Relaxed point defects in K2GaAlTeSe3 (Cmmm)

Each is one defect in a periodic cell, named by the atoms that it adds and removes. Nearby atoms may have rearranged, and its site needn't be the most stable one. Unless it was free, the lattice is the bulk crystal's, which may come from another functional.

K in place of one Se atom (Al6Ga6K13Se17Te6, charge -3), relaxed in r2SCAN:
48
Lattice="5.81 5.8483 6.594 -5.81 5.8483 6.594 0 -11.6966 6.594" pbc="T T T"
Ga 0.013 0.054 1.641
Se 0.16 2.159 2.773
Se 0.037 -1.852 3.149
Ga -0.253 0.282 4.949
K -2.764 2.607 4.902
K 2.885 3.041 4.949
Al 0.007 -5.726 5.002
Se 0.049 3.962 6.41
Se 0.028 -7.608 6.493
Te -3.621 5.765 6.557
Se 0.024 -3.974 6.69
Te 2.12 0.003 6.741
Te -2.225 -0.179 7.015
Al 0.031 -5.886 8.191
Al -0.393 5.807 8.18
K -2.859 -3.103 8.338
K 3.004 -2.871 8.329
Ga 0.015 -0.042 8.267
K -2.942 2.801 8.262
K 2.985 2.968 8.293
Se -1.75 -5.937 9.825
Se 1.838 -5.838 9.805
Se 1.546 5.802 9.81
Se 0.095 -1.891 9.923
Se 4.07 0.102 9.95
Se 0.03 1.868 9.905
K -3.264 5.926 10.02
Se -3.987 0.086 10.052
Ga 0.07 0 11.414
Al 0.043 -5.897 11.478
K -2.818 -2.94 11.46
K 3.016 -2.886 11.488
K 2.837 3.114 11.502
K -2.846 2.9 11.605
Al -0.364 5.748 11.579
Se 0.072 -4.049 12.999
Te 3.875 -5.835 13.102
Te -1.9 0.039 13.167
Te 2.019 -0.027 13.178
Se 0.086 7.639 13.258
Se 0.084 3.967 13.427
K -2.79 -2.8 14.707
K 2.762 -3.087 14.865
Ga 0.049 -0.017 14.918
Al 0.096 5.878 14.891
Se 0.001 -1.925 16.422
Se 0.076 1.847 16.468
Ga 0.149 -0.049 18.06

K in place of one Se atom (Al6Ga6K13Se17Te6, charge +2, atomic moments summing to 0.5 μB), relaxed in r2SCAN:
48
Lattice="5.81 5.8483 6.594 -5.81 5.8483 6.594 0 -11.6966 6.594" pbc="T T T"
Ga -0.007 -0.419 1.842
K 0 2.76 3.197
Se -0.003 -2.333 3.279
Ga 0.004 -0.445 4.767
Al 0.005 -5.873 4.949
K -3.275 3.024 5.037
K 3.284 3.004 5.032
Te -1.958 -0.001 6.398
Te 1.961 -0.002 6.411
Se -0.006 3.98 6.53
Se 0.004 -7.68 6.623
Se 0.006 -4.05 6.579
Te -3.861 5.948 6.808
Te 3.852 5.942 6.794
Al 0.002 -5.831 8.193
Ga -0.002 -0.008 8.207
Al -0.006 5.794 8.198
K -2.875 -2.884 8.252
K 2.871 -2.905 8.255
K -2.81 2.812 8.285
K 2.797 2.836 8.285
Se 0.001 -1.852 9.804
Se 0.002 1.828 9.801
Se -1.788 -5.983 9.877
Se 1.788 -5.982 9.886
Se -4.006 -0.046 9.897
Se 4.016 -0.048 9.896
Se -1.778 5.852 9.876
Se 1.775 5.863 9.87
Ga 0.004 -0.012 11.409
Al -0.004 -5.877 11.53
K -2.92 -2.901 11.489
K 2.938 -2.877 11.493
K -2.781 2.883 11.479
K 2.799 2.857 11.482
Al 0.003 5.809 11.562
Se -0.007 -4.087 13.129
Te -1.941 0.041 13.178
Te 1.947 0.038 13.185
Se 0.002 3.999 13.181
Se 0.009 7.593 13.241
K 2.441 -2.872 14.842
K -2.454 -2.846 14.839
Ga 0.001 0.159 14.943
Al 0.004 5.768 14.86
Se 0.003 1.989 16.549
Se 0.003 -1.656 16.603
Ga 0.001 0.206 18.188

K in place of one Se atom (Al6Ga6K13Se17Te6, charge -2, atomic moments summing to 0.4 μB), relaxed in r2SCAN:
48
Lattice="5.81 5.8483 6.594 -5.81 5.8483 6.594 0 -11.6966 6.594" pbc="T T T"
Ga -0.026 0.033 1.67
Se 0.09 2.103 2.874
Se 0.052 -1.942 3.065
Ga -0.134 0.132 4.942
K -2.704 2.725 4.877
Al 0.021 -5.784 4.982
K 2.792 3.077 4.969
Se 0.035 -7.627 6.53
Se 0.016 4.01 6.492
Te -3.727 5.79 6.561
Se 0.03 -4.01 6.66
Te 2.206 -0.006 6.805
Te -2.165 -0.118 6.886
Al 0.022 -5.879 8.212
K -2.947 2.774 8.225
K -2.877 -3.001 8.321
K 2.985 -2.917 8.326
Ga 0.037 -0.016 8.25
K 2.968 2.97 8.294
Al -0.301 5.832 8.273
Se -1.767 -5.9 9.85
Se 1.699 5.817 9.821
Se 1.816 -5.829 9.851
Se 0.072 -1.866 9.898
Se 4.061 0.062 9.946
Se 0.023 1.873 9.893
Se -4.007 0.016 9.957
K -3.229 5.897 10.066
Ga 0.064 0.007 11.413
Al 0.017 -5.862 11.524
K -2.818 -2.952 11.469
K 2.965 -2.873 11.491
K 2.921 3.036 11.497
Al -0.085 5.782 11.536
K -2.948 2.811 11.584
Te 3.85 -5.815 13.114
Se 0.043 -4.036 13.086
Te -1.909 0.017 13.165
Te 2.016 0.003 13.184
Se 0.043 7.641 13.184
Se 0.057 3.991 13.3
K -2.856 -2.782 14.745
Al 0.025 5.867 14.848
K 2.799 -3.012 14.857
Ga 0.044 -0.013 14.915
Se -0.004 -1.897 16.46
Se 0.056 1.845 16.479
Ga 0.08 -0.028 18.06

K in place of one Te atom (Al6Ga6K13Se18Te5, charge +1), relaxed in r2SCAN:
48
Lattice="5.81 5.8483 6.594 -5.81 5.8483 6.594 0 -11.6966 6.594" pbc="T T T"
Ga -0.174 -0.013 1.305
Se 0.069 -1.837 2.976
Se 0.047 1.795 3.011
Ga 0.077 -0.045 4.621
K -2.832 2.666 4.774
K 2.862 2.874 4.909
Al -0.031 -5.841 4.963
Te -1.878 -0.12 6.443
Te 1.977 -0.013 6.482
Se 0.002 -7.645 6.612
Se -0.026 -4.032 6.589
Se -0.18 4.048 6.566
K -2.95 5.849 6.637
Al -0.054 -5.821 8.232
K -2.917 -2.902 8.281
K 2.895 -2.86 8.298
Ga 0.035 -0.029 8.26
K -2.885 2.58 8.294
K 2.911 2.858 8.274
Al 0.018 5.823 8.255
Se -1.822 5.84 9.847
Se -1.839 -5.844 9.937
Se 1.741 -5.779 9.879
Se 0.011 -1.828 9.912
Se -4.053 -0.004 9.894
Se 4 -0.003 9.885
Se 0.015 1.83 9.853
Se 1.76 5.784 9.9
Al 0.001 -5.824 11.525
K 2.915 -2.844 11.5
K -2.88 -2.616 11.474
Ga 0.038 0.03 11.504
K 2.916 2.836 11.471
K -2.899 2.925 11.482
Al -0.035 5.819 11.546
Te 3.344 -5.85 13.179
Se -0.185 -4.049 13.216
Se -0.021 4.03 13.188
Se 0.023 7.639 13.168
Te 1.972 0.017 13.293
Te -1.884 0.122 13.309
Al -0.026 5.835 14.818
K 2.838 -2.89 14.861
K -2.819 -2.634 15
Ga 0.063 0.051 15.144
Se 0.039 -1.791 16.753
Se 0.057 1.842 16.786
Ga -0.157 0.019 18.463

K in place of one Te atom (Al6Ga6K13Se18Te5, charge +3), loosely relaxed in r2SCAN:
48
Lattice="5.81 5.8483 6.594 -5.81 5.8483 6.594 0 -11.6966 6.594" pbc="T T T"
Se -0.145 -1.863 3.216
Se -0.145 1.82 3.269
Al 0.093 -5.884 4.941
Ga 0.091 -0.056 4.891
K 2.854 2.803 4.871
K -2.855 2.929 4.882
Te -1.893 -0.074 6.545
Te 2.075 -0.081 6.516
Se -0.113 4.058 6.549
Se 0.092 -7.713 6.596
Se 0.089 -4.08 6.564
K -4.166 5.842 7.672
Al 0.056 5.868 8.11
Al 0.047 -5.861 8.195
K 2.877 -2.963 8.245
K -2.725 -2.935 8.232
K 2.908 2.7 8.23
Ga 0.094 -0.053 8.278
K -2.698 2.597 8.344
Ga 4.376 5.834 8.995
Se 0.132 1.841 9.81
Se 1.93 5.89 9.755
Se -1.762 -5.837 9.856
Se 1.832 -5.84 9.921
Se 0.08 -1.879 9.863
Se -3.914 -0.035 9.897
Se 4.126 -0.037 9.861
Se -1.578 5.873 9.889
K -2.829 -2.839 11.407
K 2.89 -2.775 11.444
Ga 0.114 0.003 11.393
Al -0.013 -5.828 11.506
K 2.984 2.843 11.472
K -2.704 2.945 11.486
Al 0.119 5.873 11.654
Te 3.613 -5.852 13.107
Se -0.114 -4.019 13.145
Te -1.873 0.069 13.1
Te 2.065 0.064 13.16
Se 0.133 4.045 13.175
Se 0.152 7.704 13.212
K 2.902 -2.726 14.808
Ga 0.086 0.075 14.805
Al 0.119 5.831 14.846
K -2.789 -2.596 14.868
Se -0.01 -1.82 16.458
Se -0.031 1.928 16.455
Ga -0.681 0.055 17.668

K in place of one Te atom (Al6Ga6K13Se18Te5, charge -1), relaxed in r2SCAN:
48
Lattice="5.81 5.8483 6.594 -5.81 5.8483 6.594 0 -11.6966 6.594" pbc="T T T"
Ga 0.391 0.094 1.609
Se -0.016 -1.888 3.415
Se -0.06 2.007 3.469
Ga -0.015 0.045 4.817
K -3.047 2.793 4.814
K 2.975 2.98 4.939
Al -0.036 -5.821 4.962
Se -0.002 -7.643 6.594
Se -0.036 -4.041 6.625
Te -1.988 -0.026 6.619
Te 1.956 0.072 6.619
Se 0.008 4.056 6.625
K -2.695 5.838 6.591
Al -0.004 -5.84 8.243
K -2.975 -2.987 8.232
K 2.905 -2.898 8.282
Ga -0.013 0.011 8.325
K 3.053 3.027 8.299
Al 0.143 5.868 8.26
K -3.066 2.76 8.384
Se 1.835 -5.814 9.831
Se -1.75 5.855 9.829
Se -0.025 -1.869 9.881
Se -4.064 -0.002 9.89
Se 3.997 -0.004 9.892
Se -0.023 1.87 9.901
Se -1.749 -5.857 9.954
Se 1.833 5.815 9.955
K -3.064 -2.789 11.4
Al 0.146 -5.869 11.524
K 3.052 -3 11.484
Ga -0.011 -0.01 11.457
K 2.92 2.874 11.497
K -2.965 3.013 11.549
Al -0.006 5.837 11.541
Te -1.995 0.023 13.149
Te 3.909 -5.841 13.191
Se 0.002 -4.057 13.159
Te 1.948 -0.065 13.177
Se -0.04 4.036 13.156
Se 0.003 7.642 13.19
K 2.972 -2.986 14.845
Al -0.039 5.816 14.82
K -3.035 -2.789 14.963
Ga -0.033 -0.038 14.964
Se -0.071 -1.995 16.32
Se -0.033 1.896 16.362
Ga 0.387 -0.076 18.172

K in place of one Te atom (Al6Ga6K13Se18Te5, charge +2, atomic moments summing to 0.7 μB), loosely relaxed in r2SCAN:
48
Lattice="5.81 5.8483 6.594 -5.81 5.8483 6.594 0 -11.6966 6.594" pbc="T T T"
Ga -1.412 -0.004 2.524
Se -0.005 -1.873 3.324
Se -0.036 1.864 3.364
Al 0.091 -5.88 4.942
Ga 0.175 -0.029 4.929
K -2.87 2.906 4.877
K 2.864 2.863 4.908
Se 0.116 -7.722 6.582
Se 0.091 -4.081 6.578
Te -1.867 -0.061 6.557
Te 2.121 -0.041 6.601
Se -0.105 4.063 6.594
K -4.346 5.869 7.541
Al 0.065 -5.879 8.188
K 2.926 -2.976 8.236
K -2.755 -2.94 8.215
Al 0.005 5.879 8.174
Ga 0.102 -0.032 8.291
K -2.746 2.622 8.348
K 2.946 2.809 8.26
Se 0.095 -1.889 9.847
Se 0.118 1.856 9.825
Se -1.726 -5.855 9.863
Se 1.847 -5.861 9.897
Se -3.94 -0.045 9.877
Se 4.107 -0.022 9.889
Se -1.742 5.889 9.857
Se 1.788 5.897 9.888
K -2.822 -2.855 11.394
K 2.939 -2.854 11.438
Ga 0.125 -0.007 11.375
Al 0.021 -5.849 11.533
K 2.972 2.899 11.473
K -2.779 2.955 11.49
Al 0.001 5.893 11.62
Se -0.083 -4.032 13.148
Te -1.856 0.044 13.076
Te 2.113 0.032 13.092
Te 3.806 -5.853 13.151
Se 0.055 4.062 13.162
Se 0.084 7.706 13.224
Ga 0.147 0.048 14.745
K 2.961 -2.797 14.796
Al 0.074 5.832 14.838
K -2.757 -2.656 14.874
Se 0.046 -1.845 16.35
Se 0.018 1.915 16.346
Ga -0.888 0.032 17.466

Ga in place of one Se atom (Al6Ga7K12Se17Te6, charge +1), relaxed in r2SCAN:
48
Lattice="5.81 5.8483 6.594 -5.81 5.8483 6.594 0 -11.6966 6.594" pbc="T T T"
Ga 0.002 0.051 1.758
Se 0.005 -1.853 3.27
Se 0.003 1.905 3.326
Al 0.033 -5.828 4.541
Ga 0.004 -0.002 4.851
K -2.851 2.941 4.966
K 2.855 2.928 4.975
Ga 0.122 -7.191 6.581
Se 0 -4.336 6.596
Te -1.969 -0.038 6.56
Te 1.966 -0.026 6.578
Se -0.001 4.013 6.684
K 2.944 -2.958 8.228
K -2.976 -2.949 8.225
K -2.923 2.973 8.25
Ga -0.01 -0.022 8.289
K 2.927 2.98 8.261
Al -0.001 5.823 8.301
Al 0.023 -5.838 8.63
Se -3.955 0.082 9.641
Se 3.99 0.049 9.674
Se -0.006 -1.93 9.833
Se -0.011 1.782 9.922
Se -1.81 5.823 9.901
Se 1.808 5.823 9.903
Se -1.817 -5.83 10.101
Se 1.84 -5.791 10.131
K -2.792 -2.962 11.428
K 2.829 -2.917 11.442
Ga -0.021 -0.109 11.431
K -2.88 2.916 11.463
K 2.884 2.874 11.466
Al -0.001 5.852 11.504
Al 0.003 -5.833 11.738
Se -0.006 4.031 13.11
Se -0.001 7.708 13.067
Te -3.855 -5.754 13.206
Te 3.855 -5.753 13.214
Te -2.028 -0.11 13.186
Te 1.965 -0.102 13.194
Se -0.001 -4.018 13.318
Al 0.004 5.896 14.641
Ga -0.028 -0.082 14.941
K -2.783 -2.992 15
K 2.767 -3 14.991
Se -0.013 1.845 16.427
Se -0.008 -1.869 16.559
Ga -0.004 0.043 18.069

Ga in place of one Se atom (Al6Ga7K12Se17Te6, charge +3), relaxed in r2SCAN:
48
Lattice="5.81 5.8483 6.594 -5.81 5.8483 6.594 0 -11.6966 6.594" pbc="T T T"
Ga -0.032 -0.132 1.655
Se -0.015 1.61 3.295
Se -0.055 -2.134 3.388
Al -0.082 -4.516 4.201
Ga -0.031 -0.196 4.911
K -2.853 2.815 4.918
K 2.839 2.784 4.91
Se 0.134 -3.955 6.604
Te -2.026 -0.152 6.575
Te 1.962 -0.127 6.569
Se -0.02 3.939 6.554
Te -3.841 5.736 6.624
Te 3.811 5.726 6.57
Ga 0.826 -6.574 6.785
Ga -0.032 -0.178 8.207
K -2.862 2.838 8.245
K 2.78 2.887 8.228
Al 0.003 5.737 8.229
K -3.274 -2.879 8.286
K 3.196 -2.899 8.275
Al -0.096 -4.498 9.008
Se -0.038 -2.112 9.781
Se -4.075 0.168 9.84
Se 3.944 0.196 9.768
Se 1.737 -5.712 9.872
Se -0.04 1.565 9.88
Se -1.794 5.731 9.864
Se 1.787 5.743 9.872
Se -1.865 -5.686 9.992
K -2.941 -3.016 11.537
K 2.96 -3.018 11.496
Ga 0.027 -0.174 11.513
K -2.651 2.919 11.481
K 2.561 2.907 11.475
Al -0.007 5.848 11.494
Al -0.041 -5.9 11.64
Se -0.006 7.686 13.081
Se 0.032 -4.102 13.235
Te 2.015 -0.16 13.206
Te -1.96 -0.133 13.235
Se -0.034 4.047 13.172
Al -0.049 5.91 14.694
K -2.717 -3.151 14.941
K 2.805 -3.141 14.932
Ga 0.061 -0.159 15
Se 0.031 -2.012 16.522
Se -0.002 1.72 16.537
Ga 0.008 -0.163 18.087

Ga in place of one Se atom (Al6Ga7K12Se17Te6, charge -1), relaxed in r2SCAN:
48
Lattice="5.81 5.8483 6.594 -5.81 5.8483 6.594 0 -11.6966 6.594" pbc="T T T"
Ga -0.031 0.17 1.829
Se 0.012 -1.9 3.292
Ga -0.06 2.235 3.319
Ga 0.095 0.161 4.78
Al 0.006 -5.892 4.96
K -3.027 2.939 4.961
K 2.98 2.87 4.963
Se -0.006 -7.726 6.568
Se 0.007 -4.108 6.628
Te -1.965 0.001 6.611
Se -0.007 4.016 6.628
Te 2.042 -0.036 6.694
Al -0.014 -5.947 8.231
Al 0.002 5.846 8.219
K 2.867 -2.973 8.289
K -2.878 -2.905 8.272
Ga 0.007 0.019 8.295
K -2.985 2.903 8.305
K 2.987 2.934 8.31
Se -1.802 -5.86 9.875
Se 1.78 -5.906 9.872
Se -0.003 -1.85 9.894
Se 4.032 -0.056 9.898
Se -4.023 -0.041 9.893
Se 0.01 1.885 9.892
Se -1.783 5.875 9.892
Se 1.794 5.888 9.887
Ga 0.012 0.021 11.433
Al -0.01 -5.934 11.527
K -2.918 -2.966 11.474
K 2.925 -2.948 11.479
K 3.039 2.938 11.499
K -3.004 2.956 11.502
Al 0.009 5.846 11.554
Te 3.799 -5.893 13.122
Se 0.001 -4.076 13.141
Te -3.822 -5.859 13.164
Te -1.965 0.002 13.163
Te 1.977 0.009 13.176
Se 0.013 4.023 13.164
Se 0.005 7.636 13.198
K 2.784 -2.953 14.809
K -2.777 -2.927 14.817
Al 0.001 5.813 14.829
Ga 0.003 0.013 14.908
Se 0 -1.852 16.469
Se 0 1.859 16.477
Ga 0.001 0.006 18.091

Ga in place of one Se atom (Al6Ga7K12Se17Te6, charge -3), loosely relaxed in r2SCAN:
48
Lattice="5.81 5.8483 6.594 -5.81 5.8483 6.594 0 -11.6966 6.594" pbc="T T T"
Ga -0.004 0.426 1.925
Se 0.003 -1.8 3.274
Ga 0.007 2.486 3.3
Ga 0 0.423 4.662
K -2.929 2.842 4.913
K 2.923 2.815 4.933
Al 0.002 -5.891 4.972
Se -0.01 -7.708 6.582
Se 0.007 -4.093 6.621
Se 0.001 3.979 6.596
Te -2.018 -0.03 6.7
Te 2.04 -0.028 6.724
Al 0.002 5.765 8.231
Al 0.002 -5.924 8.253
K -2.895 -2.918 8.289
K 2.889 -2.947 8.289
Ga 0.002 0.01 8.29
K -3.06 2.918 8.277
K 3.064 2.947 8.28
Se -1.785 -5.759 9.866
Se 1.796 -5.755 9.864
Se -0.001 -1.859 9.91
Se -4.037 -0.05 9.905
Se 4.034 -0.056 9.909
Se -0.002 1.888 9.892
Se -1.779 5.768 9.892
Se 1.78 5.77 9.895
Ga 0.005 0.029 11.442
Al 0.006 -5.943 11.515
K -2.902 -2.984 11.511
K 2.915 -2.957 11.504
K -3.092 2.991 11.491
K 3.109 2.965 11.488
Al -0.001 5.754 11.538
Te -3.779 -5.914 13.081
Te 3.796 -5.911 13.078
Se 0.008 -4.118 13.188
Te -1.99 -0.01 13.166
Te 1.996 0.005 13.175
Se -0.005 3.958 13.191
Se 0.003 7.569 13.164
K 2.854 -3.033 14.845
Al -0.006 5.783 14.822
K -2.866 -3.008 14.859
Ga 0.001 -0.022 14.912
Se 0.003 -1.902 16.461
Se 0.008 1.838 16.487
Ga 0.013 -0.05 18.096

Ga in place of one Se atom (Al6Ga7K12Se17Te6, charge +2, atomic moments summing to 0.5 μB), relaxed in r2SCAN:
48
Lattice="5.81 5.8483 6.594 -5.81 5.8483 6.594 0 -11.6966 6.594" pbc="T T T"
Ga -0.015 -0.042 1.748
Se -0.013 -1.932 3.302
Se -0.008 1.826 3.293
Al 0.036 -5.469 4.533
Ga -0.013 -0.054 4.848
K -2.85 2.877 4.947
K 2.813 2.892 4.962
Te -1.999 -0.08 6.548
Ga 0.865 -6.851 6.583
Se 0.033 -4.089 6.601
Te 1.945 -0.041 6.585
Se -0.007 3.974 6.648
Te -3.866 5.852 6.597
Te 3.811 5.871 6.636
K -3.131 -2.908 8.249
K -2.904 2.949 8.236
K 3.045 -2.894 8.254
Ga -0.044 -0.074 8.261
K 2.9 2.941 8.264
Al -0.007 5.781 8.283
Al 0.046 -5.477 8.648
Se -3.964 0.138 9.665
Se -0.023 -1.983 9.813
Se 3.988 0.07 9.764
Se -0.061 1.729 9.897
Se -1.814 5.784 9.891
Se 1.789 5.806 9.901
Se -1.796 -5.886 10.003
Se 1.864 -5.733 10.101
K -2.713 -3.098 11.442
Ga -0.062 -0.149 11.395
K 2.868 -2.91 11.498
K 2.729 2.905 11.463
K -2.805 2.978 11.46
Al -0.018 5.858 11.505
Al 0.01 -5.882 11.708
Se -0.035 4.044 13.142
Se -0.03 7.71 13.077
Te -2.104 -0.134 13.185
Te 1.859 -0.092 13.201
Se -0.009 -4.065 13.282
Al -0.018 5.914 14.658
K -2.755 -3.125 14.998
K 2.748 -3.032 14.968
Ga -0.071 -0.107 14.993
Se -0.044 1.801 16.49
Se -0.045 -1.921 16.557
Ga -0.045 -0.037 18.103

Ga in place of one Se atom (Al6Ga7K12Se17Te6, charge -2, atomic moments summing to 0.5 μB), relaxed in r2SCAN:
48
Lattice="5.81 5.8483 6.594 -5.81 5.8483 6.594 0 -11.6966 6.594" pbc="T T T"
Ga -0.004 0.304 1.861
Se 0.003 -1.834 3.282
Ga 0.006 2.384 3.297
Ga 0.016 0.305 4.737
K -2.933 2.873 4.93
K 2.935 2.851 4.933
Al 0.001 -5.89 4.967
Se -0.005 -7.711 6.578
Se 0.004 -4.097 6.621
Se 0.001 3.997 6.604
Te -2.009 -0.021 6.677
Te 2.023 -0.02 6.694
Al 0 -5.927 8.245
Al 0.003 5.796 8.228
K -2.892 -2.916 8.287
K 2.882 -2.942 8.285
Ga 0 0.017 8.292
K -3.039 2.912 8.287
K 3.039 2.938 8.288
Se -1.792 -5.803 9.869
Se 1.795 -5.795 9.866
Se 0.001 -1.848 9.911
Se 4.03 -0.051 9.902
Se -4.031 -0.043 9.902
Se 0.003 1.886 9.898
Se -1.782 5.805 9.889
Se 1.787 5.81 9.893
Ga 0.008 0.029 11.44
Al 0.004 -5.932 11.518
K -2.897 -2.981 11.498
K 2.912 -2.957 11.495
K -3.065 2.978 11.494
K 3.079 2.957 11.494
Al 0.001 5.785 11.544
Te -3.798 -5.902 13.114
Te 3.8 -5.905 13.1
Se 0.006 -4.1 13.172
Te -1.973 -0.004 13.172
Te 1.98 0 13.181
Se -0.004 3.983 13.186
Se 0.003 7.595 13.173
K -2.85 -2.979 14.843
K 2.847 -3.009 14.84
Al -0.002 5.797 14.825
Ga 0.001 -0.01 14.915
Se 0.004 -1.882 16.456
Se 0.004 1.84 16.477
Ga 0.006 -0.031 18.093

Ga in place of one Te atom (Al6Ga7K12Se18Te5, charge +1), relaxed in r2SCAN:
48
Lattice="5.81 5.8483 6.594 -5.81 5.8483 6.594 0 -11.6966 6.594" pbc="T T T"
Ga 0.101 0.003 2.043
Se 0.001 -1.883 3.479
Se 0.004 1.906 3.461
Al 0.03 -5.865 4.946
K -2.932 2.874 4.874
K 2.952 2.936 4.939
Ga 0.012 0.019 5.03
Se 0.045 -7.716 6.577
Se 0.008 -4.091 6.614
Se -0.083 4.058 6.614
Ga -4.412 5.845 6.592
Te -1.995 0.003 6.663
Te 2.013 0.039 6.678
Al 0.004 -5.898 8.233
K -2.852 -2.971 8.233
Al -0.048 5.87 8.242
K 2.836 -2.968 8.259
K 2.947 2.978 8.319
Ga 0.005 0.012 8.357
K -2.89 2.894 8.36
Se -1.817 -5.902 9.866
Se 1.769 -5.88 9.916
Se 0.011 -1.884 9.876
Se -3.997 0.001 9.887
Se 4.057 -0.005 9.886
Se 0.011 1.885 9.898
Se -1.816 5.902 9.907
Se 1.768 5.879 9.86
K -2.882 -2.92 11.416
Ga 0.009 -0.01 11.416
Al -0.047 -5.872 11.532
K 2.959 -2.952 11.451
K 2.853 2.941 11.512
K -2.838 2.999 11.542
Al 0.005 5.895 11.542
Te -1.998 -0.005 13.102
Te 2.01 -0.036 13.107
Te 4.146 -5.845 13.182
Se -0.076 -4.06 13.16
Se 0.007 4.087 13.161
Se 0.049 7.715 13.197
Ga 0.002 -0.015 14.744
K 2.945 -2.951 14.835
Al 0.029 5.863 14.827
K -2.924 -2.862 14.897
Se -0.004 -1.903 16.312
Se -0.005 1.887 16.295
Ga 0.11 0 17.73

Ga in place of one Te atom (Al6Ga7K12Se18Te5, charge +3), relaxed in r2SCAN:
48
Lattice="5.81 5.8483 6.594 -5.81 5.8483 6.594 0 -11.6966 6.594" pbc="T T T"
Ga -1.325 0.159 2.452
Se -0.135 -1.773 3.197
Se -0.101 1.961 3.348
Al 0.154 -5.836 4.94
Ga 0.12 0.047 4.923
K 2.887 2.738 4.872
K -2.772 3.131 4.952
Te 2.101 -0.088 6.549
Se 0.104 -7.677 6.572
Se 0.169 -4.02 6.561
Te -1.871 0.05 6.588
Se 0.035 4.083 6.595
Te 3.658 5.755 6.593
Ga -5.249 4.633 6.815
Al 0.147 -5.839 8.12
K 2.899 -2.951 8.244
Al 0.144 5.911 8.153
K -2.641 -2.855 8.257
Ga 0.113 -0.029 8.32
K 2.86 2.723 8.288
K -2.65 2.906 8.372
Se 2 5.993 9.81
Se -1.535 -5.794 9.858
Se 0.116 -1.877 9.887
Se -3.857 0.012 9.905
Se 4.164 0.029 9.898
Se 0.132 1.839 9.879
Se -1.515 5.862 9.908
Se 2.003 -5.889 9.954
K -2.964 -3.038 11.437
Ga 0.082 -0.019 11.442
K 2.964 -2.662 11.495
K -2.608 2.896 11.545
K 3.013 2.921 11.512
Al 0.145 -5.803 11.587
Al 0.177 5.902 11.615
Te -1.923 -0.103 13.124
Se 0.05 -3.981 13.163
Te 2.055 0.132 13.205
Se 0.195 4.122 13.199
Se 0.119 7.727 13.239
K -2.878 -3.065 14.806
Ga 0.047 0.046 14.804
K 2.874 -2.67 14.869
Al 0.156 5.856 14.905
Se -0.16 1.936 16.388
Se -0.136 -1.805 16.496
Ga -1.284 0.101 17.334

Ga in place of one Te atom (Al6Ga7K12Se18Te5, charge -1), relaxed in r2SCAN:
48
Lattice="5.81 5.8483 6.594 -5.81 5.8483 6.594 0 -11.6966 6.594" pbc="T T T"
Ga 0.396 0.382 1.748
Se 0.086 -1.697 3.287
Se -0.012 2.074 3.507
Al -0.009 -5.865 4.943
Ga 0.044 0.08 4.873
K -2.958 2.795 4.867
K 3.03 3.055 4.93
Se -0.019 -7.667 6.585
Se -0.021 -4.065 6.592
Te -1.945 -0.059 6.598
Te 2.012 0.081 6.635
Se 0.026 4 6.609
Ga -3.925 5.338 6.596
Al -0.034 -5.87 8.233
K 2.821 -2.947 8.241
Al -0.053 5.798 8.233
K -2.901 -2.955 8.255
Ga 0.025 0.002 8.322
K -2.866 2.788 8.321
K 3.086 3.079 8.269
Se -1.834 -5.895 9.869
Se 1.743 -5.841 9.891
Se -0.008 -1.881 9.872
Se -4.037 -0.041 9.882
Se 4.02 -0.005 9.877
Se 0.013 1.859 9.894
Se -1.825 5.836 9.897
Se 1.747 5.821 9.872
Ga -0.013 -0.02 11.437
Al -0.054 -5.923 11.536
K -3.038 -3.025 11.491
K 2.992 -2.991 11.472
K 2.946 2.893 11.465
K -2.977 2.989 11.494
Al -0.026 5.82 11.537
Te -2.019 -0.026 13.113
Te 1.961 -0.044 13.142
Se -0.023 4.004 13.15
Te 4.106 -5.792 13.186
Se -0.156 -4.117 13.167
Se 0.021 7.61 13.187
Al -0.01 5.795 14.806
K 2.829 -3.006 14.857
K -2.93 -2.921 14.905
Ga -0.045 0.028 14.861
Se -0.064 2.011 16.243
Se 0.009 -1.763 16.436
Ga 0.371 0.273 17.983

Ga in place of one Te atom (Al6Ga7K12Se18Te5, charge -3), loosely relaxed in r2SCAN:
48
Lattice="5.81 5.8483 6.594 -5.81 5.8483 6.594 0 -11.6966 6.594" pbc="T T T"
Ga 0.534 0.022 1.446
Se -0.003 -1.883 3.38
Se -0.006 1.959 3.383
Ga -0.014 0.047 4.768
K -2.936 2.982 4.899
K 2.928 3.075 4.877
Al -0.045 -5.834 4.951
Se -0.043 -7.633 6.567
Se -0.039 -4.024 6.589
Te -1.991 0.009 6.587
Te 1.951 0.054 6.606
Se 0.101 4.014 6.596
Ga -3.29 5.849 6.594
Al -0.056 -5.847 8.22
K 3.013 3.088 8.249
Al -0.108 5.858 8.17
K -3.011 -2.925 8.273
K 2.902 -2.945 8.281
Ga -0.022 0.011 8.3
K -3.015 2.971 8.265
Se -1.844 -5.846 9.846
Se 1.704 -5.823 9.871
Se -0.03 -1.862 9.865
Se -4.078 0.002 9.876
Se 3.984 -0.004 9.879
Se -0.025 1.857 9.896
Se -1.848 5.834 9.902
Se 1.696 5.83 9.879
K 3.012 -3.057 11.512
K -3.033 -3.01 11.497
Ga -0.025 -0.017 11.461
K 2.923 2.917 11.474
K -2.993 2.951 11.489
Al -0.06 5.844 11.533
Al -0.1 -5.858 11.574
Se 0.109 -4.012 13.146
Te 3.995 -5.844 13.175
Te -2.005 -0.02 13.158
Te 1.942 -0.049 13.166
Se -0.049 4.019 13.161
Se -0.039 7.63 13.191
Al -0.051 5.825 14.803
K 2.916 -3.082 14.887
K -2.943 -2.978 14.871
Ga -0.036 -0.019 14.99
Se -0.007 -1.93 16.385
Se -0.026 1.915 16.363
Ga 0.54 -0.062 18.316
